Relaxed crystal structures

In4Sb3As (P-43m), relaxed in HSE06+D3:
{"group": "P-43m", "cell": {"a": 6.337}, "sites": [["In", "4e", 0.2413, 0.2413, 0.2413], ["Sb", "3c", 0, 0.5, 0.5], ["As", "1a", 0, 0, 0]]}

CdInSbTe (R3m), relaxed in HSE06+D3:
{"group": "R3m", "cell": {"a": 4.55, "c": 22.404}, "sites": [["Cd", "3a", 0, 0, 0], ["In", "3a", 0, 0, 0.4963], ["Sb", "3a", 0, 0, 0.1233], ["Te", "3a", 0, 0, 0.6218]]}

CdInSbTe (Pmn21), relaxed in HSE06+D3:
{"group": "Pmn2_1", "cell": {"a": 4.543, "b": 9.121, "c": 6.455}, "sites": [["In", "2a", 0, 0.886, 0], ["Cd", "2a", 0, 0.3681, 0.0099], ["Sb", "2a", 0, 0.1305, 0.7458], ["Te", "2a", 0, 0.6244, 0.7658]]}

Ga4SnSb2Te (I-42m), relaxed in HSE06+D3:
{"group": "I-42m", "cell": {"a": 6.073, "c": 12.205}, "sites": [["Ga", "8i", 0.2413, 0.2413, 0.1264], ["Sn", "2a", 0, 0, 0], ["Sb", "4d", 0, 0.5, 0.25], ["Te", "2b", 0, 0, 0.5]]}

Ga4SnSb2Te (P-42m), relaxed in HSE06+D3:
{"group": "P-42m", "cell": {"a": 6.063, "c": 6.131}, "sites": [["Ga", "4n", 0.2387, 0.2387, 0.2529], ["Sn", "1a", 0, 0, 0], ["Te", "1d", 0.5, 0.5, 0], ["Sb", "2f", 0.5, 0, 0.5]]}

AlSb (F-43m), relaxed in HSE06+D3:
{"group": "F-43m", "cell": {"a": 6.086}, "sites": [["Al", "4a", 0, 0, 0], ["Sb", "4c", 0.25, 0.25, 0.25]]}

AgIn2SbTe2 (I-4m2), relaxed in HSE06+D3:
{"group": "I-4m2", "cell": {"a": 4.505, "c": 19.341}, "sites": [["Ag", "2a", 0, 0, 0], ["In", "4e", 0, 0, 0.3337], ["Sb", "2c", 0, 0.5, 0.25], ["Te", "4f", 0, 0.5, 0.581]]}

AgIn3Sb2Te2 (P-4m2), relaxed in HSE06+D3:
{"group": "P-4m2", "cell": {"a": 4.521, "c": 12.873}, "sites": [["Ag", "1a", 0, 0, 0], ["In", "1d", 0, 0, 0.5], ["In", "2f", 0.5, 0.5, 0.2487], ["Sb", "2g", 0, 0.5, 0.374], ["Te", "2g", 0, 0.5, 0.879]]}
